Relaxed structures: Cs2MgSnTe4

In Cs2MgSnTe4, one Cs atom in 8 was replaced by Rb or Ba. All runs used one cell of 32 atoms, in which the atoms and the lattice relaxed.

Cs2MgSnTe4 (I-42m), relaxed in r2SCAN (VASP):
{"group": "I-42m", "cell": {"a": 9.282, "c": 7.491}, "sites": [["Cs", "4c", 0, 0.5, 0], ["Mg", "2a", 0, 0, 0], ["Sn", "2b", 0, 0, 0.5], ["Te", "8i", 0.1606, 0.1606, 0.2577]]}

Rb substituting for Cs in Cs2MgSnTe4 (I-42m), 1 in 8, relaxed in r2SCAN (VASP):
{"group": "F222", "cell": {"a": 14.953, "b": 18.489, "c": 18.495}, "sites": [["Cs", "4b", 0, 0, 0.5], ["Cs", "4c", 0.25, 0.25, 0.25], ["Cs", "4d", 0.25, 0.25, 0.75], ["Cs", "8e", 0.2491, 0, 0], ["Cs", "8j", 0.0001, 0.25, 0.25], ["Mg", "8g", 0, 0, 0.2497], ["Mg", "8h", 0.25, 0.25, 0.0005], ["Rb", "4a", 0, 0, 0], ["Sn", "8f", 0, 0.2494, 0], ["Sn", "8i", 0.25, 0.0001, 0.75], ["Te", "16k", 0.1205, 0.1676, 0.0799], ["Te", "16k", 0.1212, 0.1697, 0.5803], ["Te", "16k", 0.1284, 0.0801, 0.8315], ["Te", "16k", 0.1287, 0.0805, 0.3306]]}

Rb substituting for Cs in Cs2MgSnTe4 (I-42m), 1 in 8, relaxed in PBEsol (VASP):
{"group": "F222", "cell": {"a": 14.76, "b": 18.03, "c": 18.032}, "sites": [["Cs", "4a", 0, 0, 0], ["Cs", "4b", 0, 0, 0.5], ["Cs", "4c", 0.25, 0.25, 0.25], ["Cs", "8e", 0.25, 0, 0.5], ["Cs", "8j", 0.0002, 0.25, 0.75], ["Mg", "8f", 0, 0.2491, 0.5], ["Mg", "8i", 0.25, 0.0005, 0.75], ["Rb", "4d", 0.25, 0.25, 0.75], ["Sn", "8g", 0, 0, 0.2497], ["Sn", "8h", 0.25, 0.25, 0.5006], ["Te", "16k", 0.1215, 0.0831, 0.3331], ["Te", "16k", 0.1217, 0.0841, 0.8328], ["Te", "16k", 0.1285, 0.1672, 0.0829], ["Te", "16k", 0.1296, 0.1673, 0.585]]}

Rb substituting for Cs in Cs2MgSnTe4 (I-42m), 1 in 8, relaxed in HSE06 (VASP):
{"group": "F222", "cell": {"a": 14.957, "b": 18.495, "c": 18.501}, "sites": [["Cs", "4b", 0, 0, 0.5], ["Cs", "4c", 0.25, 0.25, 0.25], ["Cs", "4d", 0.25, 0.25, 0.75], ["Cs", "8e", 0.2491, 0, 0], ["Cs", "8j", 0, 0.25, 0.25], ["Mg", "8g", 0, 0, 0.2496], ["Mg", "8h", 0.25, 0.25, 0.0006], ["Rb", "4a", 0, 0, 0], ["Sn", "8f", 0, 0.2493, 0], ["Sn", "8i", 0.25, 0.0001, 0.75], ["Te", "16k", 0.12, 0.1681, 0.0796], ["Te", "16k", 0.1206, 0.1702, 0.5798], ["Te", "16k", 0.1291, 0.0797, 0.8309], ["Te", "16k", 0.1292, 0.0801, 0.3301]]}

Ba substituting for Cs in Cs2MgSnTe4 (I-42m), 1 in 8, relaxed in r2SCAN (VASP):
{"group": "F222", "cell": {"a": 15.086, "b": 18.238, "c": 18.24}, "sites": [["Ba", "4d", 0.25, 0.25, 0.75], ["Cs", "4a", 0, 0, 0], ["Cs", "4b", 0, 0, 0.5], ["Cs", "4c", 0.25, 0.25, 0.25], ["Cs", "8e", 0.2499, 0, 0.5], ["Cs", "8j", 0.0078, 0.25, 0.25], ["Mg", "8f", 0, 0.2493, 0], ["Mg", "8i", 0.25, 0.0008, 0.75], ["Sn", "8g", 0, 0, 0.2517], ["Sn", "8h", 0.25, 0.25, 0.5016], ["Te", "16k", 0.1248, 0.0814, 0.3329], ["Te", "16k", 0.1249, 0.0873, 0.829], ["Te", "16k", 0.1283, 0.1687, 0.0804], ["Te", "16k", 0.1294, 0.1715, 0.5882]]}

Ba substituting for Cs in Cs2MgSnTe4 (I-42m), 1 in 8, relaxed in PBEsol (VASP):
{"group": "F222", "cell": {"a": 14.872, "b": 17.791, "c": 17.801}, "sites": [["Ba", "4d", 0.25, 0.25, 0.75], ["Cs", "4a", 0, 0, 0], ["Cs", "4b", 0, 0, 0.5], ["Cs", "4c", 0.25, 0.25, 0.25], ["Cs", "8e", 0.2499, 0, 0], ["Cs", "8j", 0.0075, 0.25, 0.25], ["Mg", "8f", 0, 0.2498, 0.5], ["Mg", "8i", 0.25, 0.0006, 0.75], ["Sn", "8g", 0, 0, 0.2516], ["Sn", "8h", 0.25, 0.25, 0.5015], ["Te", "16k", 0.1247, 0.0841, 0.3355], ["Te", "16k", 0.125, 0.0896, 0.8318], ["Te", "16k", 0.1279, 0.1662, 0.083], ["Te", "16k", 0.1299, 0.1683, 0.5909]]}

Ba substituting for Cs in Cs2MgSnTe4 (I-42m), 1 in 8, relaxed in HSE06 (VASP):
{"group": "F222", "cell": {"a": 15.061, "b": 18.2, "c": 18.206}, "sites": [["Ba", "4a", 0, 0, 0], ["Cs", "4b", 0, 0, 0.5], ["Cs", "4c", 0.25, 0.25, 0.25], ["Cs", "4d", 0.25, 0.25, 0.75], ["Cs", "8e", 0.242, 0, 0.5], ["Cs", "8j", 0.0003, 0.25, 0.25], ["Mg", "8g", 0, 0, 0.2486], ["Mg", "8h", 0.25, 0.25, 0.5004], ["Sn", "8f", 0, 0.2477, 0], ["Sn", "8i", 0.25, 0.0013, 0.25], ["Te", "16k", 0.1196, 0.1615, 0.0784], ["Te", "16k", 0.1205, 0.1703, 0.5809], ["Te", "16k", 0.1254, 0.0787, 0.8378], ["Te", "16k", 0.1256, 0.0827, 0.331]]}
